Relaxed surfaces of In5Mg7 (P4/mmm)

Miller indices refer to the conventional cell with roughly a = 4.5 Å, c = 13.2 Å. A slab's termination, or an adsorbate's site, needn't be the most stable one. Unless it was free, the lattice is the bulk crystal's, which may come from another functional.

A (312) slab (40 In and 56 Mg atoms), relaxed in r2SCAN with the first 36 atoms held:
96
Lattice="14.6222 0 0 -5.6417 13.2063 0 0 0 25.3347" pbc="T T F"
Mg -1.569 6.357 10.677
Mg -4.39 12.96 10.677
Mg 11.801 3.48 10.914
In 8.981 10.083 10.914
Mg 10.55 0.603 11.15
Mg 7.729 7.206 11.15
In 6.447 4.316 11.379
In 3.644 10.927 11.383
Mg 5.195 1.439 11.615
Mg 2.375 8.042 11.615
In 1.105 5.157 11.847
In -1.698 11.768 11.851
Mg -0.159 2.275 12.08
Mg -2.98 8.878 12.08
In 10.391 6.001 12.317
Mg 7.57 12.604 12.317
Mg 9.14 3.124 12.553
Mg 6.319 9.727 12.553
In 7.857 0.233 12.782
In 5.055 6.844 12.786
Mg 3.785 3.959 13.018
Mg 0.964 10.563 13.018
In 2.515 1.075 13.25
In -0.287 7.686 13.254
Mg -1.569 4.795 13.483
Mg -4.39 11.398 13.483
In 11.801 1.918 13.72
Mg 8.981 8.521 13.72
Mg 7.729 5.644 13.956
Mg 4.908 12.247 13.956
In 6.465 2.762 14.189
In 3.626 9.357 14.185
Mg 2.375 6.48 14.421
Mg -0.446 13.083 14.421
In 1.123 3.603 14.657
In -1.716 10.199 14.653
In 7.816 3.105 7.316
In 4.98 9.833 7.312
Mg 6.623 0.332 7.522
Mg 3.927 6.979 7.542
In 2.468 4.163 7.641
In -0.364 10.702 7.606
Mg -1.497 7.894 7.935
Mg 1.32 1.387 7.99
Mg 8.847 11.689 8.223
Mg 10.504 2.153 8.333
In 11.706 5.137 8.272
In 6.555 5.755 8.449
Mg 7.514 8.713 8.376
In 3.633 12.418 8.426
Mg 5.072 2.893 8.666
Mg 2.253 9.521 8.669
In 1.133 6.641 8.919
In -1.76 13.2 8.908
Mg -0.245 3.88 9.136
Mg -2.974 10.426 9.25
In 13.177 0.981 9.526
Mg 10.318 7.575 9.459
Mg 9.082 4.641 9.716
Mg 6.22 11.297 9.725
In 7.865 1.751 10.094
In 4.989 8.374 10.105
Mg 3.823 5.444 10.233
Mg 0.965 12.043 10.231
In 2.544 2.657 10.487
In -0.281 9.228 10.481
Mg -0.115 0.785 14.863
Mg -2.918 7.394 14.855
In 7.536 11.094 15.048
Mg 10.402 4.467 15.059
Mg 9.088 1.583 15.226
Mg 6.245 8.206 15.257
In 5.013 5.203 15.742
In 2.204 11.894 15.682
Mg 3.824 2.406 15.944
Mg 1.095 8.995 16.009
In -3.03 12.822 16.148
In -0.314 6.218 16.151
Mg -1.402 3.333 16.383
In 9.052 6.989 16.417
Mg -4.161 9.876 16.421
Mg 11.884 0.36 16.527
Mg 7.763 3.997 16.826
Mg 4.799 10.644 16.82
In 6.411 1.164 17.072
In 3.7 7.737 17.123
Mg 2.252 4.906 17.174
Mg -0.49 11.487 17.187
In 1.122 2.061 17.513
In -1.582 8.69 17.524
Mg 9.005 12.363 17.535
In 10.518 2.872 17.641
Mg 11.626 5.859 17.558
Mg 7.712 9.523 17.672
Mg 9.16 0.212 17.944
Mg 6.452 6.671 17.873

A (302) slab (35 In and 49 Mg atoms), relaxed in r2SCAN with the first 40 atoms held:
84
Lattice="4.5413 0 0 0 40.4421 0 0 0 27.3675" pbc="T T F"
Mg 0 18.691 11.347
Mg 2.271 38.912 11.347
Mg 2.271 9.659 11.595
In 0 29.88 11.595
Mg 0 0.592 11.836
In 2.271 20.833 11.841
In 0 11.781 12.084
Mg 2.271 32.002 12.084
In 2.271 2.728 12.328
Mg 0 22.969 12.333
Mg 2.271 13.903 12.574
In 0 34.124 12.574
Mg 0 4.871 12.822
Mg 2.271 25.092 12.822
In 0 16.059 13.07
Mg 2.271 36.28 13.07
In 2.271 7.013 13.316
Mg 0 27.214 13.311
Mg 2.271 18.181 13.56
In 0 38.402 13.56
Mg 0 9.149 13.808
In 2.271 29.35 13.803
Mg 2.271 0.083 14.049
In 0 20.303 14.049
Mg 2.271 11.271 14.297
Mg 0 31.492 14.297
In 0 2.238 14.546
Mg 2.271 22.459 14.546
Mg 0 13.393 14.786
In 2.271 33.634 14.791
Mg 2.271 4.361 15.035
In 0 24.582 15.035
In 2.271 15.529 15.279
Mg 0 35.77 15.283
In 0 6.483 15.524
Mg 2.271 26.704 15.524
Mg 0 17.671 15.772
Mg 2.271 37.892 15.772
Mg 2.271 8.639 16.021
In 0 28.86 16.021
Mg 2.271 10.758 7.432
In 0 12.748 7.882
Mg 2.271 14.865 8.127
In 0 17.112 8.516
In 2.271 8.096 8.888
Mg 2.271 37.249 8.875
Mg 2.271 19.235 9.104
In 0 39.313 9.318
Mg 0 10.103 9.47
Mg 2.271 1.083 9.61
In 0 21.347 9.553
In 0 3.222 10.021
Mg 2.271 12.309 9.997
Mg 2.271 23.478 10.122
Mg 2.271 5.338 10.406
Mg 0 14.503 10.387
In 2.271 34.64 10.395
In 2.271 16.578 10.787
In 0 25.575 10.764
Mg 0 36.669 10.924
In 0 7.427 10.962
Mg 2.271 27.757 11.104
Mg 0 40.14 16.256
In 2.271 19.821 16.379
In 0 10.795 16.541
Mg 2.271 31.052 16.474
Mg 0 21.868 16.844
In 2.271 1.67 16.859
Mg 2.271 12.946 17.028
In 0 33.152 16.982
Mg 0 3.812 17.249
Mg 2.271 24.13 17.207
In 0 15.044 17.434
In 2.271 5.968 17.802
Mg 0 26.38 17.79
Mg 2.271 17.161 17.958
Mg 0 8.043 18.154
In 2.271 28.414 18.349
In 0 19.223 18.476
Mg 0 30.522 18.516
Mg 2.271 10.298 18.649
Mg 0 12.562 19.249
In 2.271 14.549 19.832
Mg 0 16.606 20.015
